Relaxed structures: Pm-3m CsPbF3(100) on Fm-3m RbBr(100)

1 cell of CsPbF3(100) on 1 of RbBr(100), with [001] along [011]; the film is strained by +1.0% and +1.0% in the plane and −0.3% along its normal. The learned potential PET-MAD placed the film on the substrate, for up to three pairs of terminations. DFT then relaxed up to 6 Å on each side of the interface, with the rest of the substrate held and the rest of the film rigid, and the same atoms of each slab alone.

The interface (6 Br, 4 Cs, 12 F, 4 Pb and 6 Rb atoms), relaxed in r2SCAN+rVV10:
32
Lattice="4.8483 0 0 0 4.8483 0 0 0 50.4" pbc="T T F"
Rb 2.424 2.425 6.86
Br 4.847 4.847 6.86
Rb 0.011 0.009 10.275
Br 2.419 2.424 10.283
Br 0 0 13.714
Rb 2.424 2.424 13.714
Rb 0 0 17.143
Br 2.424 2.424 17.143
Br 0.07 0.007 20.613
Rb 2.493 2.431 20.558
Br 2.558 2.428 23.952
Rb 0.137 0.022 24.121
F 0.176 4.665 26.928
Cs 2.608 2.941 27.372
Pb 0.195 0.525 29.268
F 2.627 0.377 29.419
F 0.198 3.124 29.601
F 0.197 0.496 31.63
Cs 2.621 2.92 31.63
Pb 0.202 0.496 34.023
F 2.635 0.495 34.024
F 0.186 2.92 34.022
F 0.197 0.496 36.417
Cs 2.621 2.92 36.417
Pb 0.202 0.496 38.811
F 2.635 0.495 38.812
F 0.186 2.92 38.809
Cs 2.614 2.919 41.167
F 0.199 0.491 41.289
F 2.643 0.499 43.096
F 0.174 2.912 43.096
Pb 0.182 0.494 43.489

The strained slab of Pm-3m CsPbF3(100) alone (4 Cs, 12 F and 4 Pb atoms), relaxed in r2SCAN+rVV10:
20
Lattice="4.8483 0 0 0 4.8483 0 0 0 30.24" pbc="T T F"
F 0.203 4.607 6.877
Cs 2.629 2.967 7.147
Pb 0.206 0.521 9.138
F 2.632 0.328 9.163
F 0.206 3.137 9.483
F 0.207 0.487 11.529
Cs 2.63 2.911 11.529
Pb 0.211 0.487 13.922
F 2.644 0.487 13.923
F 0.196 2.912 13.921
F 0.207 0.487 16.316
Cs 2.63 2.911 16.316
Pb 0.211 0.487 18.71
F 2.644 0.487 18.711
F 0.196 2.912 18.708
Cs 2.623 2.911 21.066
F 0.209 0.482 21.188
F 2.652 0.49 22.994
F 0.184 2.904 22.995
Pb 0.192 0.485 23.388

The interface (6 Br, 4 Cs, 12 F, 4 Pb and 6 Rb atoms), relaxed in r2SCAN+rVV10:
32
Lattice="4.8483 0 0 0 4.8483 0 0 0 50.4" pbc="T T F"
Rb 2.424 2.425 6.821
Br 4.847 4.847 6.82
Rb 0.011 0.009 10.235
Br 2.419 2.424 10.243
Br 0 0 13.675
Rb 2.424 2.424 13.675
Rb 0 0 17.103
Br 2.424 2.424 17.103
Rb 2.463 2.418 20.509
Br 0.04 4.837 20.572
Br 2.515 2.38 23.89
Rb 0.096 4.842 24.054
Pb 2.549 3.98 26.903
F 0.145 4.023 27.056
F 2.551 1.775 27.447
F 2.552 4.122 29.133
Cs 0.145 1.596 29.249
F 2.562 1.617 31.597
F 0.162 4.04 31.6
Pb 2.578 4.041 31.599
Cs 0.148 1.617 33.993
F 2.573 4.041 33.993
F 2.562 1.617 36.385
F 0.162 4.04 36.388
Pb 2.578 4.041 36.387
Cs 0.148 1.617 38.78
F 2.573 4.041 38.781
F 2.541 1.622 41.285
F 0.173 4.031 41.292
Pb 2.581 4.046 41.264
Cs 0.144 1.618 43.342
F 2.547 4.041 43.58

The strained slab of Pm-3m CsPbF3(100) alone (4 Cs, 12 F and 4 Pb atoms), relaxed in r2SCAN+rVV10:
20
Lattice="4.8483 0 0 0 4.8483 0 0 0 30.24" pbc="T T F"
Pb 2.55 4.032 6.789
F 2.552 1.627 7.18
F 0.191 4.033 7.182
F 2.592 4.049 8.99
Cs 0.15 1.601 9.107
F 2.562 1.617 11.469
F 0.162 4.04 11.472
Pb 2.578 4.041 11.471
Cs 0.148 1.617 13.864
F 2.573 4.041 13.865
F 2.562 1.617 16.256
F 0.162 4.04 16.259
Pb 2.578 4.041 16.258
Cs 0.148 1.617 18.652
F 2.573 4.041 18.652
Pb 2.581 4.046 21.136
F 2.541 1.622 21.157
F 0.173 4.031 21.164
Cs 0.144 1.618 23.214
F 2.547 4.041 23.451
